Relaxed structures: I41md NbP(001) on Fm-3m Na2S(110)

8 cells of NbP(001) on 3 of Na2S(110), with [010] along [001]; the film is strained by +3.0% and −2.9% in the plane and +0.1% along its normal. The learned potential PET-MAD placed the film on the substrate, for up to three pairs of terminations. DFT then relaxed up to 6 Å on each side of the interface, with the rest of the substrate held and the rest of the film rigid, and the same atoms of each slab alone.

The interface (48 Na, 40 Nb, 40 P and 24 S atoms), relaxed in r2SCAN+rVV10:
152
Lattice="0 6.4759 0 -13.7374 0 0 0 0 44.8" pbc="T T F"
Na -13.734 1.747 7.098
Na -9.155 1.747 7.098
Na -4.576 1.747 7.098
S -11.443 3.237 7.127
S -6.864 3.237 7.127
S -2.285 3.237 7.127
Na -13.733 4.723 7.105
Na -9.154 4.723 7.105
Na -4.575 4.723 7.105
S -9.159 0.001 9.279
S -4.579 0.001 9.279
S 0 0.001 9.279
Na -11.447 1.627 9.359
Na -6.868 1.627 9.359
Na -2.289 1.627 9.359
Na -11.448 4.849 9.357
Na -6.869 4.849 9.357
Na -2.29 4.849 9.357
Na -9.158 1.619 11.628
Na -4.579 1.619 11.628
Na 0 1.619 11.628
S -11.448 3.238 11.628
S -6.869 3.238 11.628
S -2.29 3.238 11.628
Na -9.158 4.857 11.628
Na -4.579 4.857 11.628
Na 0 4.857 11.628
S -9.158 0 13.917
S -4.579 0 13.917
S 0 0 13.917
Na -11.448 1.619 13.917
Na -6.869 1.619 13.917
Na -2.29 1.619 13.917
Na -11.448 4.857 13.917
Na -6.869 4.857 13.917
Na -2.29 4.857 13.917
Na -9.158 1.619 16.207
Na -4.579 1.619 16.207
Na 0 1.619 16.207
S -11.448 3.238 16.207
S -6.869 3.238 16.207
S -2.29 3.238 16.207
Na -9.158 4.857 16.207
Na -4.579 4.857 16.207
Na 0 4.857 16.207
S -9.158 0 18.497
S -4.579 0 18.497
S 0 0 18.497
Na -11.448 1.619 18.497
Na -6.869 1.619 18.497
Na -2.29 1.619 18.497
Na -11.448 4.857 18.497
Na -6.869 4.857 18.497
Na -2.29 4.857 18.497
Na -4.531 1.663 20.7
Na -0.05 1.662 20.7
S -2.29 3.246 20.721
Na -4.53 4.835 20.704
Na -0.05 4.834 20.704
S -11.469 3.237 20.767
S -6.849 3.238 20.767
Na -9.158 1.628 20.917
Na -9.159 4.839 20.941
S -4.409 0.029 22.909
S -0.173 0.028 22.909
Na -11.681 1.631 23.034
Na -6.636 1.634 23.035
Na -2.291 1.72 23.091
Na -11.739 4.795 23.055
Na -6.581 4.797 23.055
Na -2.291 4.766 23.086
S -9.159 6.455 23.39
Nb -4.117 6.402 25.409
Nb -0.467 6.403 25.409
Nb -10.762 6.437 25.602
Nb -7.559 6.436 25.602
Nb -10.928 3.194 25.726
Nb -7.394 3.195 25.725
Nb -4.071 3.206 25.677
Nb -0.512 3.206 25.677
P -2.292 1.506 26.285
P -2.292 4.873 26.308
P -12.573 1.52 26.44
P -5.749 1.52 26.439
P -9.161 1.615 26.466
P -9.161 4.779 26.464
P -12.557 4.865 26.456
P -5.765 4.865 26.456
Nb -2.292 3.196 28.29
Nb -2.292 6.434 28.324
Nb -12.607 3.194 28.378
Nb -9.161 3.196 28.409
Nb -5.715 3.194 28.378
Nb -12.595 6.435 28.401
Nb -9.161 6.434 28.39
Nb -5.726 6.435 28.401
P -10.883 1.576 29.34
P -7.439 1.575 29.34
P -3.989 1.58 29.314
P -0.595 1.58 29.315
P -10.882 4.816 29.341
P -7.439 4.816 29.341
P -3.991 4.812 29.315
P -0.594 4.812 29.315
Nb -12.595 1.576 31.213
Nb -9.161 1.576 31.213
Nb -5.726 1.576 31.213
Nb -2.292 1.576 31.213
Nb -12.595 4.814 31.213
Nb -9.161 4.814 31.213
Nb -5.726 4.814 31.213
Nb -2.292 4.814 31.213
P -10.877 3.196 32.161
P -7.442 3.196 32.161
P -4.008 3.196 32.161
P -0.574 3.196 32.161
P -10.877 6.434 32.161
P -7.442 6.434 32.161
P -4.008 6.434 32.161
P -0.574 6.434 32.161
Nb -10.872 1.575 34.072
Nb -7.438 1.575 34.072
Nb -4.003 1.575 34.072
Nb -0.569 1.575 34.072
Nb -10.872 4.813 34.072
Nb -7.438 4.813 34.072
Nb -4.003 4.813 34.072
Nb -0.569 4.813 34.072
P -12.591 3.194 35.03
P -9.156 3.194 35.03
P -5.722 3.194 35.03
P -2.288 3.194 35.03
P -12.591 6.432 35.03
P -9.156 6.432 35.03
P -5.722 6.432 35.03
P -2.288 6.432 35.03
Nb -10.869 3.191 36.952
Nb -7.435 3.191 36.952
Nb -4.001 3.191 36.952
Nb -0.566 3.191 36.952
Nb -10.869 6.429 36.952
Nb -7.435 6.429 36.952
Nb -4.001 6.429 36.952
Nb -0.566 6.429 36.952
P -12.589 1.572 37.841
P -9.155 1.572 37.841
P -5.721 1.572 37.841
P -2.286 1.572 37.841
P -12.589 4.81 37.841
P -9.155 4.81 37.841
P -5.721 4.81 37.841
P -2.286 4.81 37.841

The strained slab of I41md NbP(001) alone (40 Nb and 40 P atoms), relaxed in r2SCAN+rVV10:
80
Lattice="0 6.4759 0 -13.7374 0 0 0 0 25.6" pbc="T T F"
Nb -10.869 3.206 6.643
Nb -7.444 3.205 6.644
Nb -3.999 3.206 6.644
Nb -0.574 3.205 6.644
Nb -10.877 6.443 6.643
Nb -7.435 6.444 6.644
Nb -4.008 6.443 6.644
Nb -0.565 6.444 6.644
P -12.589 1.589 7.44
P -9.156 1.584 7.44
P -5.721 1.589 7.439
P -2.287 1.584 7.44
P -12.59 4.822 7.44
P -9.156 4.827 7.44
P -5.721 4.822 7.439
P -2.287 4.827 7.44
Nb -12.589 3.206 9.383
Nb -9.155 3.206 9.383
Nb -5.721 3.206 9.383
Nb -2.287 3.206 9.383
Nb -12.59 6.444 9.383
Nb -9.155 6.444 9.383
Nb -5.721 6.444 9.382
Nb -2.287 6.444 9.383
P -10.873 1.587 10.342
P -7.438 1.587 10.342
P -4.004 1.587 10.342
P -0.569 1.587 10.342
P -10.873 4.825 10.342
P -7.438 4.825 10.342
P -4.004 4.825 10.342
P -0.569 4.825 10.342
Nb -12.59 1.586 12.223
Nb -9.155 1.586 12.223
Nb -5.721 1.586 12.223
Nb -2.287 1.586 12.223
Nb -12.59 4.824 12.223
Nb -9.155 4.824 12.223
Nb -5.721 4.824 12.223
Nb -2.287 4.824 12.223
P -10.871 3.207 13.171
P -7.437 3.207 13.171
P -4.003 3.207 13.171
P -0.568 3.207 13.171
P -10.871 6.445 13.171
P -7.437 6.445 13.171
P -4.003 6.445 13.171
P -0.568 6.445 13.171
Nb -10.866 1.586 15.082
Nb -7.432 1.586 15.082
Nb -3.998 1.586 15.082
Nb -0.563 1.586 15.082
Nb -10.866 4.824 15.082
Nb -7.432 4.824 15.082
Nb -3.998 4.824 15.082
Nb -0.563 4.824 15.082
P -12.585 3.205 16.04
P -9.151 3.205 16.04
P -5.716 3.205 16.04
P -2.282 3.205 16.04
P -12.585 6.442 16.04
P -9.151 6.442 16.04
P -5.716 6.442 16.04
P -2.282 6.442 16.04
Nb -10.864 3.201 17.962
Nb -7.429 3.201 17.962
Nb -3.995 3.201 17.962
Nb -0.561 3.201 17.962
Nb -10.864 6.439 17.962
Nb -7.429 6.439 17.962
Nb -3.995 6.439 17.962
Nb -0.561 6.439 17.962
P -12.584 1.583 18.851
P -9.149 1.583 18.851
P -5.715 1.583 18.851
P -2.281 1.583 18.851
P -12.584 4.821 18.851
P -9.149 4.821 18.851
P -5.715 4.821 18.851
P -2.281 4.821 18.851
